Relaxed point defects in ScIn2B3O9 (C2/c)

Each is one defect in a periodic cell, named by the atoms that it adds and removes. Nearby atoms may have rearranged, and its site needn't be the most stable one. Unless it was free, the lattice is the bulk crystal's, which may come from another functional.

One O vacancy (B24In16O71Sc8), relaxed in r2SCAN:
119
Lattice="0 -9.6309 0 -10.6584 0 -0.0031 12.7264 -9.6309 -12.0735" pbc="T T T"
Sc 7.412 -12.059 -12.07
Sc 7.442 -16.835 -12.049
O 6.125 -15.168 -11.951
O 6.13 -10.361 -11.956
O 11.478 -17.568 -11.935
O 11.459 -12.74 -11.933
O 3.649 -18.219 -11.114
B 3.68 -16.843 -11.095
O 9.05 -15.851 -11.064
O 3.655 -13.404 -11.112
B 3.669 -12.03 -11.077
O 8.991 -11.005 -11.105
B 8.995 -9.626 -11.063
B 9.043 -14.478 -11.045
O 6.594 -17.519 -10.223
O 1.282 -15.103 -10.222
O 6.592 -12.71 -10.221
O 1.266 -10.168 -10.21
In 5.273 -14.439 -10.08
In 10.606 -12.009 -10.075
In 5.289 -9.619 -10.096
In 0.086 -16.948 -9.976
O 3.991 -16.183 -9.932
O 9.349 -13.775 -9.898
O 3.984 -11.354 -9.919
O 9.302 -8.963 -9.899
B 6.88 -16.846 -9.056
O 6.88 -15.468 -9.056
B 1.551 -14.422 -9.057
O 1.551 -13.037 -9.057
B 6.88 -12.035 -9.056
O 6.88 -10.658 -9.056
B 1.551 -9.516 -9.057
O 4.411 -13.775 -8.214
O -0.882 -11.354 -8.196
O 4.458 -8.963 -8.213
O -0.888 -6.552 -8.183
In 3.016 -7.317 -8.139
In -2.171 -14.439 -8.035
In 3.154 -12.009 -8.037
In -2.187 -9.619 -8.019
O 1.82 -15.103 -7.893
O 7.169 -12.71 -7.89
O 1.837 -10.168 -7.905
O 7.166 -7.888 -7.889
B 4.718 -14.478 -7.067
O -0.553 -13.404 -7.002
B -0.567 -12.03 -7.038
O 4.769 -11.005 -7.007
B 4.766 -9.626 -7.049
O -0.547 -8.588 -7.001
B -0.578 -7.212 -7.02
O 4.71 -6.22 -7.048
O 2.302 -12.74 -6.178
O -3.028 -10.361 -6.159
O 2.282 -7.937 -6.177
O -3.023 -5.537 -6.164
Sc 6.318 -7.204 -6.062
Sc 6.348 -12.059 -6.042
Sc 1.014 -9.618 -6.004
Sc 1.026 -4.812 -6.035
O 5.059 -13.754 -5.935
O -0.258 -11.306 -5.907
O 5.069 -8.908 -5.916
O -0.269 -6.491 -5.891
O -2.726 -13.071 -5.066
O 2.607 -10.655 -5.07
O -2.738 -8.253 -5.073
B 2.622 -7.216 -5.053
O 2.6 -5.841 -5.069
B 2.624 -12.031 -5.042
B -2.715 -9.628 -5.033
B -2.707 -4.818 -5.033
O -5.105 -11.376 -4.187
O 0.211 -8.952 -4.177
O -5.106 -6.555 -4.187
O 0.222 -4.138 -4.182
In 4.241 -4.825 -4.055
In -1.098 -12.046 -4.04
In 4.246 -9.639 -4.048
In -1.111 -7.228 -4.03
O 2.959 -12.705 -3.89
O -2.371 -10.292 -3.875
O 2.961 -7.892 -3.9
O -2.375 -5.479 -3.873
O 0.517 -11.008 -3.019
B 0.517 -9.633 -3.019
O -4.812 -8.606 -3.021
B -4.812 -7.229 -3.021
O 0.517 -6.195 -3.019
B 0.517 -4.818 -3.019
O -4.812 -3.795 -3.021
B -4.812 -2.418 -3.021
O -7.253 -10.292 -2.166
O -7.25 -5.479 -2.169
O -1.927 -7.892 -2.138
O -1.925 -3.074 -2.148
In -3.212 -9.639 -1.99
In -8.514 -7.228 -2.011
In -3.207 -4.825 -1.984
In -8.526 -2.415 -2.002
O 0.823 -8.952 -1.862
O -4.518 -6.555 -1.855
O 0.812 -4.138 -1.856
O -4.519 -1.745 -1.854
B -6.909 -9.628 -1.009
O -6.886 -8.253 -0.968
B -1.588 -7.216 -0.986
O -1.566 -5.841 -0.97
B -6.917 -4.818 -1.009
O -6.898 -3.44 -0.976
B -1.59 -2.4 -0.997
O -1.573 -1.024 -0.968
O -9.356 -6.491 -0.15
O -4.035 -8.908 -0.123
O -4.025 -4.123 -0.104
O -9.366 -1.676 -0.135
Sc 0.02 -9.618 -0.035
Sc -10.65 -4.812 -0.007
